Relaxed surfaces of Gd4PbSe3 (I4/mmm)

Miller indices refer to the conventional cell with roughly a = 5.9 Å, c = 11.9 Å. A slab's termination, or an adsorbate's site, needn't be the most stable one. Unless it was free, the lattice is the bulk crystal's, which may come from another functional.

A (001) slab (16 Gd, 4 Pb and 12 Se atoms), relaxed in r2SCAN+rVV10 with the first 16 atoms held:
32
Lattice="8.4295 0 0 0 8.3924 0 0 0 24.3551" pbc="T T F"
Pb 4.124 0 10.725
Se 8.339 0 10.725
Gd 2.017 2.098 10.725
Gd 6.231 2.098 10.725
Se 4.124 4.196 10.725
Pb 8.339 4.196 10.725
Gd 2.017 6.294 10.725
Gd 6.231 6.294 10.725
Gd 8.323 0 13.63
Gd 4.108 4.196 13.63
Se 2.002 2.096 13.695
Se 6.216 2.1 13.695
Se 2.002 6.297 13.695
Se 6.216 6.292 13.695
Gd 4.11 0 13.76
Gd 8.325 4.196 13.76
Se 2.048 2.102 7.624
Se 6.262 2.094 7.624
Se 2.048 6.29 7.624
Se 6.262 6.298 7.624
Gd 4.152 0 7.8
Gd 8.367 4.196 7.8
Gd 8.378 0 7.968
Gd 4.163 4.196 7.968
Gd 1.991 2.1 16.52
Gd 6.206 2.097 16.52
Gd 1.991 6.293 16.52
Gd 6.206 6.296 16.52
Se 4.102 0 16.646
Se 8.316 4.196 16.646
Pb 8.316 0 16.999
Pb 4.101 4.196 16.999

A (105) slab (40 Gd, 10 Pb and 30 Se atoms), relaxed in r2SCAN+rVV10 with the first 32 atoms held:
80
Lattice="11.8949 0 0 -3.0179 15.9914 0 0 0 25.9337" pbc="T T F"
Gd 0.051 9.321 11.004
Pb 3.025 9.321 11.004
Gd 5.999 9.321 11.004
Pb 8.972 9.321 11.004
Se 0.034 15.935 11.557
Se 5.981 15.935 11.557
Gd -2.939 15.961 11.616
Gd 3.009 15.961 11.616
Se 0.064 6.56 12.108
Gd 3.038 6.56 12.108
Se 6.012 6.56 12.108
Gd 8.985 6.56 12.108
Gd 0.049 13.151 12.601
Gd 5.997 13.151 12.601
Se 3.024 13.177 12.66
Se 8.972 13.177 12.66
Gd 0.077 3.799 13.213
Pb 3.051 3.799 13.213
Gd 6.025 3.799 13.213
Pb 8.999 3.799 13.213
Se 0.06 10.413 13.766
Gd 3.035 10.439 13.825
Se 6.008 10.413 13.766
Gd 8.982 10.439 13.825
Se 0.09 1.039 14.318
Gd 3.064 1.039 14.318
Se 6.038 1.039 14.318
Gd 9.012 1.039 14.318
Gd 0.076 7.629 14.81
Gd 6.023 7.629 14.81
Se 3.05 7.655 14.869
Se 8.998 7.655 14.869
Se 3.041 1.633 7.714
Se 8.988 1.633 7.714
Gd 0.062 1.748 7.913
Gd 6.01 1.748 7.913
Se 0.041 8.005 8.232
Se 5.989 8.005 8.232
Gd 3.013 7.917 8.415
Gd 8.96 7.917 8.415
Pb 3.001 14.8 8.481
Pb 8.948 14.8 8.481
Gd 0.028 14.937 8.933
Gd 5.976 14.937 8.933
Se 3.02 5.357 9.347
Se 8.968 5.357 9.347
Gd 0.043 5.4 9.49
Gd 5.991 5.4 9.49
Se 0.041 12.097 9.89
Se 5.989 12.097 9.89
Gd 3.015 12.219 10.035
Gd 8.962 12.219 10.035
Gd 3.037 2.679 10.399
Gd 8.985 2.679 10.399
Se 0.063 2.671 10.547
Se 6.01 2.671 10.547
Pb 0.065 14.195 15.526
Pb 6.012 14.195 15.526
Gd 3.039 14.284 15.486
Gd 8.987 14.284 15.486
Se 0.079 4.926 15.968
Se 6.026 4.926 15.968
Gd 3.048 4.971 15.955
Gd 8.996 4.971 15.955
Gd 0.075 11.27 16.435
Gd 6.023 11.27 16.435
Se 3.048 11.554 16.555
Se 8.995 11.554 16.555
Gd 0.107 2.187 16.826
Gd 6.055 2.187 16.826
Se 3.078 2.346 17.111
Se 9.026 2.346 17.111
Gd 3.066 8.885 17.405
Gd 9.013 8.885 17.405
Pb 0.1 8.499 17.933
Pb 6.048 8.499 17.933
Gd 0.077 15.75 18.03
Gd 6.024 15.75 18.03
Se -2.902 15.656 18.228
Se 3.045 15.656 18.228

A (105) slab (40 Gd, 10 Pb and 30 Se atoms), relaxed in r2SCAN+rVV10 with the first 32 atoms held:
80
Lattice="11.8949 0 0 -3.0179 15.9914 0 0 0 27.0384" pbc="T T F"
Gd 2.989 13.725 11.496
Gd 8.936 13.725 11.496
Se 0.016 13.751 11.556
Se 5.963 13.751 11.556
Pb 0.043 4.374 12.108
Gd 3.017 4.374 12.108
Pb 5.99 4.374 12.108
Gd 8.964 4.374 12.108
Gd 0.027 11.013 12.721
Se 2.999 10.987 12.661
Gd 5.974 11.013 12.721
Se 8.947 10.987 12.661
Gd 0.056 1.613 13.213
Se 3.03 1.613 13.213
Gd 6.003 1.613 13.213
Se 8.977 1.613 13.213
Gd 3.015 8.203 13.706
Gd 8.962 8.203 13.706
Se 0.042 8.229 13.765
Se 5.99 8.229 13.765
Gd 0.025 14.843 14.318
Pb 2.999 14.843 14.318
Gd 5.972 14.843 14.318
Pb 8.946 14.843 14.318
Gd 0.053 5.492 14.93
Se 3.026 5.465 14.871
Gd 6 5.492 14.93
Se 8.973 5.465 14.871
Se 0.038 12.082 15.422
Gd 3.012 12.082 15.422
Se 5.985 12.082 15.422
Gd 8.959 12.082 15.422
Pb -0.041 15.639 7.39
Pb 5.907 15.639 7.39
Gd 2.945 15.297 7.938
Gd 8.892 15.297 7.938
Se 2.968 12.617 8.786
Se 8.916 12.617 8.786
Gd -0.008 12.822 8.892
Gd 5.94 12.822 8.892
Gd 0.052 2.969 9.409
Gd 6 2.969 9.409
Se 3.025 3.26 9.425
Se 8.972 3.26 9.425
Pb 0.013 9.852 9.574
Pb 5.961 9.852 9.574
Gd 2.987 9.954 10.046
Gd 8.935 9.954 10.046
Gd 3.021 0.533 10.436
Gd 8.969 0.533 10.436
Se 0.046 0.443 10.559
Se 5.994 0.443 10.559
Se 3.003 7.15 11.003
Se 8.95 7.15 11.003
Gd 0.028 7.276 11.131
Gd 5.975 7.276 11.131
Gd 3.048 2.72 15.904
Gd 8.996 2.72 15.904
Se 0.07 2.756 16.008
Se 6.017 2.756 16.008
Pb 3.026 9.236 16.634
Pb 8.974 9.236 16.634
Gd 0.053 9.309 16.639
Gd 6 9.309 16.639
Gd 0.078 0.049 16.99
Gd 6.025 0.049 16.99
Se 3.053 0.105 17.171
Se 9.001 0.105 17.171
Gd 3.041 6.324 17.476
Gd 8.988 6.324 17.476
Se 0.06 6.524 17.65
Se 6.008 6.524 17.65
Gd 0.051 13.268 17.912
Gd 5.998 13.268 17.912
Se 3.026 13.441 18.208
Se 8.974 13.441 18.208
Gd 3.048 10.853 19.109
Gd 8.995 10.853 19.109
Se 0.067 10.754 19.34
Se 6.015 10.754 19.34

A (101) slab (16 Gd, 4 Pb and 12 Se atoms), relaxed in r2SCAN+rVV10 with the first 16 atoms held:
32
Lattice="7.2661 0 0 -2.4116 10.8592 0 0 0 24.7285" pbc="T T F"
Pb 2.412 2.113 10.353
Gd 3.625 4.827 10.353
Pb 4.839 7.542 10.353
Gd -1.214 10.257 10.353
Gd 4.885 0.996 11.713
Se 6.045 3.736 11.686
Gd 0.046 6.426 11.713
Se 1.206 9.166 11.686
Gd 1.198 2.641 13.016
Se 2.412 5.356 13.016
Gd 3.625 8.07 13.016
Se 4.839 10.785 13.016
Se 3.617 1.546 14.346
Gd 4.778 4.286 14.319
Se -1.221 6.975 14.346
Gd -0.061 9.715 14.319
Se 4.936 4.254 7.615
Se 0.098 9.683 7.615
Gd 3.841 1.489 7.874
Gd -0.998 6.919 7.874
Se 6.107 0.465 9.015
Se 1.268 5.895 9.015
Gd -0.151 3.271 9.183
Gd 2.276 8.701 9.183
Gd 6.13 0.411 15.535
Gd 1.291 5.841 15.535
Pb -0.161 3.233 16.005
Pb 2.266 8.663 16.005
Gd 2.436 2.069 16.792
Gd 4.864 7.499 16.792
Se 3.586 4.815 16.951
Se -1.253 10.245 16.951
